Relaxed structures from a DFT study of interstitial H near the interface of SiO2 on Si(111)

They can include metastable forms and reference structures, such as a clean host or a free molecule. Learned potentials proposed many of the starting structures, and made any amorphous part.

A periodic cell (H7O85Si182, net moment 1 μB), relaxed in HSE06:
274
Lattice="11.5491 0 0 0 13.3358 0 -0.2515 0.7446 30.4363" pbc="T T T"
Si 9.551 3.618 0.556
Si 7.613 0.206 0.653
Si 11.448 0.283 0.697
Si 0.032 6.899 0.734
Si 3.759 6.932 0.737
Si 1.854 10.278 0.732
Si 5.605 10.333 0.689
Si 9.59 10.259 0.674
Si 3.784 0.392 0.791
Si 1.969 3.454 0.755
Si 5.679 3.599 0.83
Si 7.621 6.85 0.849
Si 7.591 9.164 1.345
Si 7.652 2.466 1.397
Si 11.47 2.509 1.44
Si 1.854 12.521 1.446
Si 1.902 5.721 1.489
Si 9.615 5.8 1.483
Si 11.494 9.136 1.492
Si 3.754 9.152 1.522
Si 5.675 12.523 1.503
Si 9.545 12.473 1.472
Si 5.663 5.817 1.583
Si 3.832 2.497 1.771
Si 7.62 9.147 3.743
Si 7.654 2.476 3.782
Si 11.491 2.497 3.813
Si 9.592 5.798 3.836
Si 11.479 9.139 3.841
Si 1.849 12.498 3.816
Si 9.55 12.48 3.827
Si 1.88 5.774 3.851
Si 5.688 5.821 3.913
Si 3.777 9.151 3.866
Si 5.69 12.494 3.853
Si 3.81 2.48 4.062
Si 9.568 1.378 4.587
Si 7.645 4.699 4.599
Si 11.497 4.695 4.648
Si 1.853 8.014 4.614
Si 9.538 8.035 4.592
Si 5.714 8.057 4.631
Si 3.76 11.382 4.634
Si 7.616 11.353 4.578
Si 11.477 11.372 4.608
Si 1.837 1.361 4.667
Si 5.77 1.353 4.688
Si 3.785 4.716 4.732
Si 9.593 1.418 6.936
Si 7.604 11.309 6.929
Si 5.769 1.341 7.035
Si 1.856 1.355 7.021
Si -0.046 4.706 6.995
Si 7.642 4.713 6.958
Si 1.857 8.03 6.967
Si 5.71 8.046 6.986
Si 9.551 8.028 6.964
Si 3.757 11.376 6.993
Si 11.453 11.378 6.964
Si 3.79 4.702 7.056
Si 1.822 10.255 7.75
Si 3.804 0.258 7.792
Si 11.46 0.259 7.779
Si 1.858 3.581 7.793
Si 5.743 3.582 7.771
Si 9.56 3.619 7.751
Si 3.784 6.936 7.779
Si 7.625 6.929 7.771
Si 11.484 6.931 7.757
Si 9.535 10.247 7.752
Si 5.678 10.26 7.771
Si 7.79 13.496 7.823
H 9.116 12.727 8.418
Si 11.428 0.252 10.139
Si 1.848 3.597 10.136
Si 5.725 3.606 10.113
Si 9.551 3.605 10.101
Si -0.066 6.941 10.116
Si 3.777 6.939 10.123
Si 7.621 6.936 10.136
Si 1.819 10.249 10.103
Si 5.698 10.272 10.129
Si 9.538 10.278 10.122
Si 3.761 0.267 10.156
Si 7.598 0.261 10.185
Si 3.796 2.517 10.892
Si 7.637 2.489 10.902
Si 11.456 2.485 10.888
Si 1.858 5.822 10.911
Si 5.687 5.815 10.913
Si 9.56 5.83 10.885
Si 3.757 9.164 10.878
Si 7.627 9.165 10.917
Si 11.446 9.15 10.94
Si 1.816 12.464 10.881
Si 5.677 12.482 10.951
Si 9.506 12.485 10.977
Si -0.086 2.487 13.229
Si 3.815 2.543 13.237
Si 7.661 2.467 13.246
Si 9.58 5.834 13.232
Si 3.756 9.156 13.216
Si 1.823 12.445 13.227
Si 1.873 5.817 13.271
Si 5.684 5.798 13.271
Si -0.106 9.135 13.319
Si 7.634 9.169 13.278
Si 5.698 12.485 13.312
Si 9.504 12.482 13.346
Si 1.882 1.372 13.838
Si 7.661 4.701 13.938
Si 5.689 8.046 13.946
Si 5.713 1.404 14.025
Si -0.058 4.703 14.023
Si 1.859 8.035 14.048
Si 3.757 11.358 14.028
Si 9.571 1.385 14.118
Si 9.506 8.015 14.131
Si 11.428 11.37 14.076
Si 3.764 4.73 14.181
Si 7.585 11.354 14.191
Si 1.927 1.348 16.12
Si 7.69 4.662 16.249
Si 5.686 8.044 16.261
Si 5.712 1.415 16.368
Si -0.023 4.715 16.369
Si 1.874 8.038 16.401
Si 3.729 11.345 16.373
Si 11.37 11.364 16.431
Si 9.603 1.41 16.506
Si 9.47 7.949 16.526
Si 3.767 4.737 16.624
Si 7.539 11.332 16.608
Si 3.794 13.586 17.026
Si 1.811 3.453 17.149
Si 1.759 10.274 17.098
Si 0.067 13.626 17.061
Si 5.795 3.647 17.155
Si 9.613 3.68 17.233
Si 7.441 6.793 17.155
Si -0.045 6.929 17.169
Si 7.607 13.644 17.17
Si 3.847 7.055 17.303
Si 5.549 10.156 17.273
Si 9.482 10.167 17.308
H 3.74 13.621 18.505
O 0.547 0.462 18.639
O 1.526 2.997 18.726
O 6.906 6.472 18.706
O 1.65 10.299 18.729
O 7.433 0.526 18.794
O 6.13 3.884 18.761
O 9.728 3.912 18.87
O 4.132 7.448 18.905
O 5.24 9.85 18.885
O 9.539 9.959 18.955
Si 1.201 1.635 19.543
Si 0.169 6.821 19.499
Si 6.558 5.178 19.646
H 1.212 5.839 19.87
Si 4.538 8.728 19.852
O 10.26 6.27 20.041
O 0.607 8.28 20.11
O 7.979 11.681 20.102
Si 9.521 4.823 20.205
Si 1.616 9.557 20.152
Si 8.032 13.287 20.161
O 2.546 1.101 20.26
O 9.544 13.796 20.349
Si 8.901 10.386 20.376
O 7.929 4.912 20.453
O 3.143 9.19 20.525
O 0.135 1.903 20.72
O 5.312 5.378 20.673
O 7.986 9.245 21.05
O 5.535 8.493 21.13
O 1.116 10.642 21.227
Si 10.646 0.893 21.436
O 10.055 10.719 21.432
O 7.202 13.816 21.403
O 4.767 1.39 21.546
O 10.128 4.153 21.522
Si 3.171 1.466 21.694
O -0.15 12.897 21.938
Si 6.715 9.156 22.046
Si -0.117 11.287 22.021
O 2.72 2.96 22.133
Si 5.192 5.51 22.282
Si 6.031 0.879 22.395
O 1.393 6.82 22.594
O 6.309 10.616 22.611
O 10.029 1.777 22.651
O 6.64 6.088 22.678
O 3.945 6.44 22.764
O 2.648 13.777 22.841
Si 10.435 3.343 22.868
H 0.611 7.225 22.967
O 5.123 4.103 23.072
O 0.427 3.44 23.24
O 5.585 12.973 23.292
O 6.595 2.003 23.389
O 7.116 8.396 23.439
Si 1.989 3.388 23.519
Si 2.556 6.34 23.614
O 0.009 10.835 23.552
Si 6.042 11.562 23.887
Si 7.033 6.887 24.008
Si 5.992 3.275 24.148
O 9.694 4.007 24.123
O 2.451 4.806 24.071
Si 2.27 0.703 24.401
O 8.429 6.321 24.629
O 2.343 2.292 24.651
O 0.755 13.592 24.671
O 7.224 4.058 24.803
O 4.82 11.05 24.801
O 7.332 11.749 24.861
H 9.861 13.099 24.892
O 2.373 7.144 25.016
Si 0.72 10.579 24.965
O 2.3 10.876 24.952
Si 8.647 4.756 25.063
O 5.809 6.626 25.056
O 0.584 9.018 25.3
O 3.308 13.245 25.347
O 5.024 2.86 25.369
Si 3.546 11.662 25.581
Si 11.118 13.061 25.636
O 0.012 11.546 26.047
Si 1.471 7.932 26.097
Si 7.537 11.974 26.454
O 9.096 4.644 26.612
Si 5.739 6.276 26.639
O 7.517 13.539 26.845
Si 5.096 3.26 26.932
O 8.936 11.295 26.906
O 5.801 4.715 27.034
O 0.344 7.129 26.964
O 10.981 13.966 26.953
O 7.043 7.034 27.167
O 2.469 8.584 27.194
O 3.763 11.45 27.174
O 4.369 6.806 27.273
O 6.362 11.254 27.264
O 3.645 3.324 27.609
O 5.929 2.136 27.721
O 8.496 2.406 27.805
O 10.942 3.151 27.8
O 10.631 9.37 27.796
O 1.578 1.784 27.935
Si 9.428 3.705 27.89
Si 7.309 1.352 27.96
Si -0.018 1.662 28.047
Si 3.761 8.083 28.026
O 4.884 9.233 28.03
Si 5.014 10.837 28.002
O 9.473 7.049 28.094
Si 10.91 7.785 28.078
Si 9.313 10.27 28.094
Si 7.978 7.626 28.301
O 8.076 9.236 28.262
Si 2.701 2.64 28.711
O 9.232 4.421 29.333
O 7.317 0.743 29.452
O 11.102 1.085 29.492
O 0.01 7.614 29.539
O 3.387 7.685 29.532
O 9.48 11.098 29.466
O 5.071 11.352 29.521
O 3.519 1.579 29.632
O 2.006 3.818 29.6
O 7.292 7.215 29.685
H 1.617 10.985 29.677
H 5.259 4.36 29.788

A periodic cell (H7O85Si182, charge -1), relaxed in HSE06:
274
Lattice="11.5491 0 0 0 13.3358 0 -0.2515 0.7446 30.4363" pbc="T T T"
Si 9.538 3.616 0.564
Si 7.604 0.207 0.66
Si 11.44 0.284 0.705
Si 0.024 6.895 0.733
Si 3.751 6.934 0.744
Si 1.847 10.282 0.736
Si 5.599 10.335 0.7
Si 9.582 10.26 0.681
Si 3.776 0.396 0.795
Si 1.953 3.454 0.753
Si 5.659 3.6 0.835
Si 7.613 6.854 0.859
Si 7.634 2.467 1.402
Si 11.456 2.509 1.45
Si 7.584 9.169 1.362
Si 1.892 5.72 1.492
Si 9.605 5.799 1.489
Si 11.486 9.13 1.487
Si 3.746 9.154 1.53
Si 1.849 12.526 1.451
Si 5.668 12.525 1.514
Si 9.538 12.475 1.483
Si 5.654 5.818 1.591
Si 3.808 2.5 1.776
Si 7.629 2.472 3.787
Si 11.477 2.49 3.825
Si 9.583 5.798 3.844
Si 11.471 9.131 3.834
Si 7.615 9.159 3.762
Si 1.849 12.513 3.821
Si 9.548 12.482 3.839
Si 1.87 5.773 3.856
Si 5.676 5.82 3.922
Si 3.77 9.155 3.874
Si 5.688 12.5 3.867
Si 3.767 2.474 4.065
Si 9.546 1.384 4.598
Si 7.635 4.696 4.603
Si 1.846 8.014 4.616
Si 9.529 8.035 4.6
Si 5.707 8.059 4.637
Si 3.756 11.387 4.641
Si 7.617 11.364 4.609
Si 11.487 11.362 4.587
Si 1.806 1.358 4.719
Si 5.729 1.367 4.687
Si 3.772 4.712 4.737
Si 11.486 4.692 4.654
Si 9.508 1.417 6.945
Si -0.047 11.318 6.928
Si 5.702 1.337 7.031
Si -0.049 4.707 7.003
Si 7.624 4.708 6.964
Si 1.86 8.019 6.972
Si 9.533 8.044 6.974
Si 5.706 8.061 6.993
Si 3.776 11.396 7.002
Si 7.644 11.368 6.969
Si 1.679 1.289 7.084
Si 3.767 4.699 7.063
Si 9.551 3.62 7.741
Si 1.863 10.239 7.739
Si 7.644 0.245 7.769
Si 3.718 0.29 7.769
Si 1.842 3.542 7.776
Si 5.715 3.578 7.757
Si 3.784 6.931 7.773
Si 7.616 6.925 7.764
Si 11.472 6.936 7.751
Si 5.71 10.283 7.763
Si 9.569 10.275 7.759
Si 11.162 13.412 7.903
H 9.784 12.584 8.453
Si 7.65 0.247 10.115
Si 3.789 0.266 10.136
Si 1.862 3.603 10.121
Si 5.736 3.596 10.101
Si 9.56 3.6 10.094
Si -0.055 6.939 10.111
Si 3.79 6.943 10.119
Si 7.629 6.936 10.131
Si 1.835 10.252 10.097
Si 5.718 10.281 10.122
Si 9.568 10.277 10.121
Si -0.068 0.263 10.207
Si -0.07 2.503 10.896
Si 3.803 2.514 10.881
Si 7.651 2.466 10.88
Si 1.871 5.822 10.901
Si 5.698 5.808 10.903
Si 9.57 5.827 10.877
Si -0.085 9.144 10.938
Si 3.775 9.169 10.869
Si 7.647 9.168 10.907
Si 1.863 12.465 10.895
Si 5.721 12.499 10.925
Si 9.543 12.484 10.953
Si -0.078 2.496 13.232
Si 3.823 2.542 13.227
Si 7.671 2.465 13.227
Si 9.588 5.836 13.225
Si 3.769 9.159 13.21
Si 1.841 12.44 13.234
Si 1.882 5.819 13.263
Si 5.694 5.798 13.262
Si -0.092 9.137 13.315
Si 7.645 9.172 13.269
Si 5.712 12.489 13.291
Si 9.501 12.483 13.326
Si 1.89 1.372 13.833
Si 7.67 4.697 13.927
Si 5.701 8.046 13.939
Si 5.724 1.405 14.014
Si -0.05 4.709 14.025
Si 1.872 8.037 14.043
Si 3.777 11.359 14.028
Si 9.577 1.384 14.108
Si 9.517 8.018 14.123
Si 11.43 11.375 14.065
Si 3.773 4.729 14.172
Si 7.592 11.357 14.184
Si 1.936 1.351 16.116
Si 7.698 4.664 16.241
Si 5.694 8.047 16.255
Si 5.723 1.417 16.357
Si -0.014 4.72 16.37
Si 1.886 8.042 16.396
Si 3.745 11.347 16.372
Si 11.379 11.366 16.421
Si 9.61 1.413 16.497
Si 9.477 7.953 16.519
Si 3.776 4.739 16.616
Si 7.546 11.334 16.599
Si 3.805 13.59 17.023
Si 1.821 3.455 17.146
Si 5.804 3.648 17.148
Si 7.45 6.795 17.148
Si 1.77 10.278 17.091
Si 0.074 13.628 17.055
Si 9.62 3.682 17.228
Si -0.037 6.936 17.165
Si 7.616 13.645 17.163
Si 3.856 7.056 17.299
Si 5.56 10.157 17.273
Si 9.489 10.172 17.303
H 3.755 13.628 18.502
O 0.547 0.464 18.638
O 1.536 2.998 18.727
O 6.915 6.474 18.703
O 1.656 10.302 18.725
O 7.439 0.524 18.791
O 6.137 3.885 18.759
O 9.732 3.913 18.87
O 4.139 7.447 18.905
O 5.255 9.849 18.889
O 9.539 9.967 18.954
Si 1.205 1.636 19.538
Si 0.175 6.826 19.491
Si 6.565 5.18 19.64
Si 4.546 8.728 19.849
H 1.218 5.846 19.868
O 10.268 6.272 20.042
O 0.613 8.284 20.113
Si 1.624 9.56 20.146
O 7.979 11.685 20.118
Si 9.526 4.827 20.2
Si 8.034 13.292 20.159
O 2.546 1.098 20.263
Si 8.904 10.389 20.375
O 9.546 13.798 20.351
O 7.935 4.917 20.453
O 3.151 9.193 20.522
O 0.141 1.906 20.718
O 5.32 5.379 20.672
O 5.539 8.492 21.133
O 7.992 9.247 21.054
O 1.125 10.645 21.224
Si 10.652 0.896 21.433
O 10.062 10.718 21.43
O 7.203 13.831 21.398
O 10.13 4.156 21.52
O 4.765 1.394 21.551
Si 3.169 1.466 21.696
O -0.144 12.899 21.936
Si 6.718 9.155 22.047
Si -0.11 11.288 22.016
O 2.717 2.96 22.135
Si 5.196 5.509 22.278
Si 6.033 0.882 22.393
O 10.036 1.779 22.65
O 1.397 6.812 22.591
O 6.311 10.614 22.615
O 6.642 6.087 22.682
O 3.948 6.438 22.764
O 2.648 13.777 22.844
Si 10.435 3.347 22.866
H 0.614 7.22 22.959
O 5.125 4.102 23.069
O 0.426 3.451 23.244
O 5.59 12.971 23.286
O 6.594 2.002 23.393
O 7.118 8.395 23.442
Si 1.988 3.39 23.521
O 0.015 10.838 23.549
Si 2.559 6.338 23.614
Si 6.044 11.563 23.888
Si 7.032 6.887 24.012
Si 5.989 3.276 24.15
O 9.688 4.007 24.12
O 2.457 4.805 24.074
Si 2.269 0.704 24.404
O 8.428 6.32 24.633
O 2.338 2.293 24.653
O 0.754 13.591 24.675
O 7.221 4.059 24.805
O 4.819 11.055 24.8
O 7.332 11.751 24.863
H 9.862 13.099 24.89
O 2.369 7.144 25.014
Si 0.722 10.581 24.964
O 2.301 10.88 24.954
Si 8.645 4.755 25.067
O 5.806 6.627 25.058
O 0.586 9.019 25.294
O 3.309 13.248 25.349
O 5.017 2.862 25.368
Si 3.548 11.665 25.586
Si 11.115 13.061 25.639
O 0.009 11.545 26.045
Si 1.466 7.932 26.097
Si 7.535 11.975 26.459
O 9.095 4.642 26.613
Si 5.731 6.275 26.643
O 7.511 13.54 26.847
Si 5.085 3.258 26.934
O 8.935 11.298 26.907
O 5.791 4.713 27.032
O 0.334 7.131 26.956
O 10.976 13.964 26.955
O 7.036 7.029 27.172
O 2.463 8.582 27.194
O 3.763 11.453 27.176
O 4.36 6.806 27.27
O 6.358 11.253 27.261
O 3.633 3.322 27.605
O 5.919 2.132 27.718
O 8.484 2.408 27.798
O 10.933 3.146 27.8
O 10.626 9.37 27.797
O 1.572 1.781 27.933
Si 9.421 3.703 27.896
Si 7.301 1.352 27.965
Si 3.755 8.083 28.03
O 4.88 9.232 28.019
Si 5.013 10.835 28.008
Si -0.024 1.659 28.055
O 9.465 7.051 28.089
Si 10.903 7.784 28.078
Si 9.307 10.271 28.098
O 8.068 9.236 28.248
Si 7.971 7.628 28.305
Si 2.692 2.64 28.715
O 9.222 4.42 29.335
O 7.311 0.744 29.454
O 11.094 1.082 29.495
O 0.005 7.602 29.533
O 3.385 7.689 29.534
O 9.466 11.096 29.468
O 5.072 11.345 29.524
O 3.515 1.583 29.63
O 1.988 3.819 29.592
O 7.285 7.228 29.69
H 1.615 10.988 29.681
H 5.238 4.368 29.791

A periodic cell (H7O85Si182, net moment 1 μB), relaxed in HSE06:
274
Lattice="11.5491 0 0 0 13.3358 0 -0.2515 0.7446 30.4363" pbc="T T T"
Si 9.532 3.617 0.557
Si 7.6 0.206 0.653
Si 11.436 0.281 0.695
Si 1.95 3.454 0.749
Si 0.02 6.895 0.729
Si 3.747 6.93 0.735
Si 1.844 10.276 0.729
Si 5.596 10.333 0.691
Si 9.579 10.258 0.674
Si 3.774 0.392 0.791
Si 5.657 3.597 0.837
Si 7.609 6.852 0.853
Si 7.632 2.464 1.398
Si 11.451 2.506 1.439
Si 7.581 9.167 1.353
Si 1.845 12.521 1.439
Si 1.888 5.719 1.486
Si 9.602 5.799 1.483
Si 11.483 9.13 1.484
Si 3.744 9.15 1.52
Si 5.665 12.522 1.508
Si 9.534 12.473 1.471
Si 5.65 5.817 1.585
Si 3.803 2.496 1.772
Si 7.627 2.473 3.783
Si 11.462 2.496 3.814
Si 1.866 5.773 3.849
Si 9.578 5.797 3.837
Si 11.469 9.129 3.831
Si 7.611 9.157 3.753
Si 1.846 12.496 3.809
Si 9.541 12.48 3.825
Si 5.675 5.82 3.915
Si 3.769 9.15 3.865
Si 5.686 12.496 3.86
Si 3.772 2.48 4.063
Si 9.541 1.376 4.591
Si 7.631 4.696 4.599
Si 11.482 4.694 4.647
Si 1.845 8.013 4.611
Si 9.526 8.035 4.593
Si 5.706 8.058 4.633
Si 3.757 11.38 4.633
Si 7.616 11.362 4.602
Si 11.476 11.363 4.58
Si 1.797 1.352 4.674
Si 5.729 1.362 4.679
Si 3.767 4.716 4.731
Si 9.518 1.406 6.942
Si -0.056 11.327 6.927
Si 1.801 1.347 7.035
Si 5.706 1.354 7.021
Si 7.626 4.707 6.958
Si 11.484 4.707 6.995
Si 1.854 8.019 6.965
Si 9.534 8.03 6.964
Si 5.708 8.056 6.988
Si 3.776 11.376 6.992
Si 7.643 11.368 6.963
Si 3.772 4.707 7.056
Si 1.855 10.238 7.747
Si 3.757 0.257 7.792
Si 7.635 0.25 7.766
Si 1.835 3.58 7.795
Si 5.716 3.588 7.765
Si 9.546 3.612 7.751
Si 3.781 6.938 7.778
Si 7.616 6.924 7.77
Si 11.471 6.933 7.757
Si 5.713 10.277 7.77
Si 9.565 10.252 7.753
Si 11.326 13.509 7.828
H 10.041 12.697 8.491
Si 7.654 0.248 10.119
Si 1.861 3.602 10.139
Si 5.737 3.599 10.108
Si 9.555 3.605 10.1
Si -0.057 6.938 10.115
Si 3.789 6.939 10.123
Si 7.63 6.938 10.135
Si 1.836 10.244 10.102
Si 5.716 10.275 10.127
Si 9.572 10.277 10.124
Si -0.067 0.264 10.206
Si 3.794 0.267 10.156
Si -0.079 2.507 10.901
Si 3.807 2.517 10.892
Si 7.651 2.467 10.888
Si 1.869 5.825 10.912
Si 5.699 5.811 10.911
Si 9.568 5.831 10.884
Si -0.082 9.143 10.945
Si 3.775 9.163 10.877
Si 7.646 9.171 10.912
Si 1.865 12.456 10.897
Si 5.726 12.489 10.932
Si 9.545 12.484 10.979
Si -0.079 2.49 13.24
Si 3.823 2.543 13.237
Si 7.669 2.463 13.234
Si 9.587 5.834 13.231
Si 3.768 9.157 13.216
Si 1.836 12.442 13.239
Si 1.882 5.818 13.272
Si 5.692 5.797 13.269
Si -0.094 9.134 13.321
Si 7.646 9.17 13.274
Si 5.713 12.489 13.298
Si 9.502 12.483 13.348
Si 1.891 1.372 13.839
Si 7.668 4.697 13.932
Si 5.7 8.046 13.943
Si 5.722 1.404 14.023
Si -0.051 4.708 14.027
Si 1.871 8.037 14.05
Si 3.775 11.359 14.027
Si 9.574 1.387 14.118
Si 9.516 8.015 14.13
Si -0.117 11.371 14.073
Si 3.772 4.73 14.181
Si 7.589 11.353 14.193
Si 1.934 1.35 16.122
Si 7.697 4.661 16.245
Si 5.694 8.046 16.258
Si 5.72 1.416 16.365
Si -0.015 4.718 16.373
Si 1.883 8.04 16.402
Si 3.742 11.347 16.372
Si 11.377 11.365 16.429
Si 9.608 1.412 16.506
Si 9.477 7.949 16.524
Si 3.775 4.738 16.624
Si 7.546 11.334 16.609
Si 3.802 13.588 17.026
Si 1.769 10.276 17.095
Si 0.073 13.627 17.06
Si 1.818 3.454 17.15
Si 5.802 3.647 17.154
Si 9.619 3.683 17.234
Si 7.448 6.793 17.151
Si -0.038 6.933 17.17
Si 7.613 13.646 17.171
Si 3.855 7.056 17.303
Si 5.558 10.157 17.275
Si 9.488 10.167 17.308
H 3.749 13.624 18.505
O 0.549 0.463 18.639
O 1.531 2.998 18.727
O 6.912 6.472 18.701
O 1.658 10.304 18.726
O 7.435 0.528 18.795
O 6.139 3.884 18.76
O 9.732 3.916 18.871
O 4.139 7.449 18.905
O 5.249 9.85 18.886
O 9.541 9.956 18.954
Si 1.203 1.636 19.544
Si 0.176 6.825 19.499
Si 6.564 5.18 19.645
H 1.222 5.846 19.871
Si 4.544 8.729 19.852
O 10.268 6.272 20.043
O 0.613 8.286 20.109
Si 1.623 9.562 20.15
O 7.982 11.682 20.098
Si 9.526 4.827 20.205
Si 8.033 13.288 20.162
O 2.546 1.099 20.262
Si 8.904 10.387 20.374
O 9.543 13.8 20.351
O 7.934 4.919 20.454
O 3.149 9.194 20.522
O 0.135 1.907 20.718
O 5.317 5.38 20.67
O 5.539 8.493 21.13
O 7.99 9.248 21.053
O 1.122 10.648 21.223
Si 10.647 0.897 21.436
O 10.059 10.722 21.428
O 7.2 13.812 21.404
O 4.766 1.39 21.547
O 10.131 4.156 21.523
Si 3.17 1.465 21.696
O -0.147 12.901 21.937
Si 6.717 9.157 22.048
Si -0.113 11.29 22.018
O 2.718 2.959 22.134
Si 5.192 5.51 22.279
Si 6.029 0.877 22.395
O 1.39 6.813 22.589
O 6.307 10.617 22.612
O 10.031 1.78 22.651
O 6.638 6.09 22.679
O 3.942 6.439 22.76
O 2.647 13.776 22.843
Si 10.435 3.346 22.87
H 0.608 7.219 22.963
O 5.122 4.103 23.068
O 0.426 3.445 23.244
O 5.582 12.973 23.294
O 6.594 2.003 23.388
O 7.116 8.398 23.441
Si 1.989 3.389 23.521
O 0.01 10.837 23.548
Si 2.554 6.338 23.611
Si 6.038 11.561 23.887
Si 7.03 6.888 24.009
Si 5.989 3.275 24.146
O 9.69 4.009 24.124
O 2.454 4.805 24.073
Si 2.268 0.703 24.402
O 8.425 6.321 24.632
O 2.341 2.292 24.653
O 0.752 13.594 24.671
O 7.22 4.059 24.803
O 4.815 11.049 24.801
O 7.328 11.747 24.863
H 9.858 13.101 24.885
O 2.365 7.146 25.011
Si 0.716 10.58 24.964
O 2.296 10.875 24.954
Si 8.642 4.756 25.064
O 5.804 6.628 25.055
O 0.576 9.019 25.299
O 3.305 13.245 25.349
O 5.018 2.86 25.366
Si 3.542 11.662 25.583
Si 11.112 13.063 25.633
O 0.005 11.547 26.043
Si 1.462 7.932 26.094
Si 7.53 11.972 26.456
O 9.089 4.641 26.614
Si 5.729 6.275 26.638
O 7.506 13.536 26.846
Si 5.086 3.259 26.929
O 8.931 11.296 26.906
O 10.971 13.968 26.95
O 5.79 4.715 27.032
O 0.334 7.128 26.958
O 7.033 7.032 27.17
O 2.459 8.582 27.193
O 3.758 11.45 27.175
O 4.359 6.806 27.269
O 6.357 11.248 27.264
O 3.634 3.322 27.605
O 5.919 2.136 27.72
O 8.487 2.402 27.806
O 10.932 3.149 27.806
O 10.624 9.369 27.798
O 1.569 1.78 27.935
Si 9.418 3.702 27.892
Si 7.298 1.351 27.96
Si -0.027 1.66 28.047
Si 3.751 8.082 28.025
O 4.874 9.231 28.034
Si 5.008 10.835 28.004
O 9.463 7.049 28.092
Si 10.901 7.782 28.074
Si 9.306 10.269 28.095
Si 7.969 7.627 28.302
O 8.068 9.235 28.26
Si 2.691 2.64 28.709
O 9.216 4.42 29.334
O 7.304 0.742 29.452
O 11.092 1.079 29.49
O 0.001 7.605 29.534
O 3.376 7.68 29.531
O 9.469 11.097 29.467
O 5.066 11.352 29.522
O 3.513 1.584 29.632
O 1.99 3.818 29.594
O 7.283 7.221 29.688
H 1.609 10.983 29.674
H 5.232 4.357 29.795
